Relaxed structures from a DFT study of SiHI2 adsorbed on Si-terminated NiSi2(111)

They can include metastable forms and reference structures, such as a clean host or a free molecule. Learned potentials proposed many of the starting structures, and made any amorphous part.

A slab (HI2Ni36Si73), relaxed in rev-vdW-DF2 with the first 54 atoms held:
112
Lattice="11.5344 0 0 -5.7672 9.9891 0 0 0 27.5" pbc="T T F"
Si 0 2.22 6
Si 3.845 2.22 6
Si 7.69 2.22 6
Si -1.922 5.55 6
Si 1.922 5.55 6
Si 5.767 5.55 6
Si -3.845 8.879 6
Si 0 8.879 6
Si 3.845 8.879 6
Ni 1.922 1.11 6.785
Ni 5.767 1.11 6.785
Ni 9.612 1.11 6.785
Ni 0 4.44 6.785
Ni 3.845 4.44 6.785
Ni 7.69 4.44 6.785
Ni -1.922 7.769 6.785
Ni 1.922 7.769 6.785
Ni 5.767 7.769 6.785
Si 0 0 7.57
Si 3.845 0 7.57
Si 7.69 0 7.57
Si -1.922 3.33 7.57
Si 1.922 3.33 7.57
Si 5.767 3.33 7.57
Si -3.845 6.659 7.57
Si 0 6.659 7.57
Si 3.845 6.659 7.57
Si 1.922 1.11 9.139
Si 5.767 1.11 9.139
Si 9.612 1.11 9.139
Si 0 4.44 9.139
Si 3.845 4.44 9.139
Si 7.69 4.44 9.139
Si -1.922 7.769 9.139
Si 1.922 7.769 9.139
Si 5.767 7.769 9.139
Ni 0 0 9.924
Ni 3.845 0 9.924
Ni 7.69 0 9.924
Ni -1.922 3.33 9.924
Ni 1.922 3.33 9.924
Ni 5.767 3.33 9.924
Ni -3.845 6.659 9.924
Ni 0 6.659 9.924
Ni 3.845 6.659 9.924
Si 0 2.22 10.709
Si 3.845 2.22 10.709
Si 7.69 2.22 10.709
Si -1.922 5.55 10.709
Si 1.922 5.55 10.709
Si 5.767 5.55 10.709
Si -3.845 8.879 10.709
Si 0 8.879 10.709
Si 3.845 8.879 10.709
Si -1.889 3.31 12.277
Si 1.954 3.311 12.273
Si 5.802 3.31 12.273
Si -3.811 6.64 12.273
Si 0.032 6.639 12.273
Si 3.878 6.641 12.264
Si -5.733 9.97 12.275
Si -1.889 9.968 12.276
Si 1.955 9.971 12.275
Ni 0.036 2.2 13.068
Ni 3.88 2.204 13.055
Ni 7.726 2.2 13.068
Ni -1.887 5.528 13.067
Ni 1.965 5.534 13.059
Ni 5.797 5.533 13.058
Ni -3.812 8.855 13.062
Ni 0.039 8.855 13.061
Ni 3.88 8.852 13.057
Si 1.966 1.085 13.849
Si 5.799 1.085 13.85
Si 9.65 1.081 13.837
Si 0.045 4.422 13.837
Si 7.721 4.422 13.836
Si 3.883 4.417 13.86
Si 1.962 7.748 13.86
Si 5.803 7.748 13.86
Si -1.884 7.751 13.856
Si 3.901 2.192 15.439
Si 1.979 5.521 15.438
Si 5.821 5.521 15.438
Si -3.792 8.842 15.448
Si 0.058 8.843 15.448
Si 3.9 8.848 15.437
Si 0.068 2.181 15.46
Si 7.732 2.18 15.462
Si -1.867 5.529 15.457
Ni 9.668 1.067 16.126
Ni 0.067 4.414 16.126
Ni 7.734 4.415 16.125
Ni 1.989 1.071 16.153
Ni 5.812 1.071 16.155
Ni 3.9 4.409 16.171
Ni -1.867 7.743 16.166
Ni 1.98 7.738 16.17
Ni 5.82 7.738 16.171
Si -1.867 3.293 16.855
Si 1.967 3.3 16.898
Si 5.832 3.3 16.9
Si -3.791 6.616 16.902
Si 0.055 6.616 16.9
Si 3.9 6.628 16.872
Si -5.721 9.968 16.905
Si -1.868 9.959 16.882
Si 1.986 9.969 16.906
Si -1.872 3.402 19.195
H -1.871 4.807 19.712
I 0.146 2.284 20.112
I 7.642 2.287 20.112

A slab (HI2Ni36Si73), relaxed in rev-vdW-DF2 with the first 54 atoms held:
112
Lattice="11.5344 0 0 -5.7672 9.9891 0 0 0 27.5" pbc="T T F"
Si 0 2.22 6
Si 3.845 2.22 6
Si 7.69 2.22 6
Si -1.922 5.55 6
Si 1.922 5.55 6
Si 5.767 5.55 6
Si -3.845 8.879 6
Si 0 8.879 6
Si 3.845 8.879 6
Ni 1.922 1.11 6.785
Ni 5.767 1.11 6.785
Ni 9.612 1.11 6.785
Ni 0 4.44 6.785
Ni 3.845 4.44 6.785
Ni 7.69 4.44 6.785
Ni -1.922 7.769 6.785
Ni 1.922 7.769 6.785
Ni 5.767 7.769 6.785
Si 0 0 7.57
Si 3.845 0 7.57
Si 7.69 0 7.57
Si -1.922 3.33 7.57
Si 1.922 3.33 7.57
Si 5.767 3.33 7.57
Si -3.845 6.659 7.57
Si 0 6.659 7.57
Si 3.845 6.659 7.57
Si 1.922 1.11 9.139
Si 5.767 1.11 9.139
Si 9.612 1.11 9.139
Si 0 4.44 9.139
Si 3.845 4.44 9.139
Si 7.69 4.44 9.139
Si -1.922 7.769 9.139
Si 1.922 7.769 9.139
Si 5.767 7.769 9.139
Ni 0 0 9.924
Ni 3.845 0 9.924
Ni 7.69 0 9.924
Ni -1.922 3.33 9.924
Ni 1.922 3.33 9.924
Ni 5.767 3.33 9.924
Ni -3.845 6.659 9.924
Ni 0 6.659 9.924
Ni 3.845 6.659 9.924
Si 0 2.22 10.709
Si 3.845 2.22 10.709
Si 7.69 2.22 10.709
Si -1.922 5.55 10.709
Si 1.922 5.55 10.709
Si 5.767 5.55 10.709
Si -3.845 8.879 10.709
Si 0 8.879 10.709
Si 3.845 8.879 10.709
Si -1.89 3.311 12.273
Si 1.957 3.31 12.273
Si 5.801 3.31 12.277
Si -3.812 6.639 12.273
Si 0.034 6.642 12.264
Si 3.879 6.64 12.273
Si -5.734 9.968 12.276
Si -1.89 9.971 12.275
Si 1.957 9.97 12.275
Ni 0.036 2.204 13.055
Ni 3.881 2.2 13.068
Ni 7.726 2.2 13.068
Ni -1.88 5.534 13.058
Ni 1.952 5.533 13.058
Ni 5.803 5.528 13.067
Ni -3.806 8.855 13.061
Ni 0.036 8.852 13.057
Ni 3.877 8.855 13.062
Si 1.955 1.085 13.85
Si 5.806 1.081 13.837
Si 9.656 1.086 13.849
Si 3.877 4.422 13.836
Si 7.735 4.422 13.836
Si 0.038 4.417 13.86
Si -1.883 7.748 13.86
Si 1.959 7.748 13.86
Si 5.806 7.751 13.856
Si 0.056 2.192 15.438
Si -1.866 5.521 15.438
Si 1.976 5.521 15.438
Si -3.787 8.843 15.448
Si 0.056 8.848 15.437
Si 3.898 8.842 15.448
Si 3.888 2.181 15.462
Si 7.759 2.181 15.46
Si 5.823 5.529 15.457
Ni 5.824 1.068 16.125
Ni 3.889 4.415 16.125
Ni 7.756 4.415 16.125
Ni 1.968 1.071 16.154
Ni 9.679 1.072 16.152
Ni 0.055 4.409 16.171
Ni -1.864 7.739 16.17
Ni 1.975 7.739 16.171
Ni 5.823 7.743 16.166
Si -1.878 3.3 16.898
Si 1.987 3.301 16.901
Si 5.823 3.293 16.854
Si -3.79 6.616 16.9
Si 0.055 6.628 16.872
Si 3.898 6.617 16.901
Si -5.712 9.959 16.882
Si -1.859 9.97 16.906
Si 1.969 9.969 16.905
Si 5.816 3.405 19.193
H 5.808 4.809 19.71
I 3.804 2.274 20.111
I 7.839 2.296 20.113
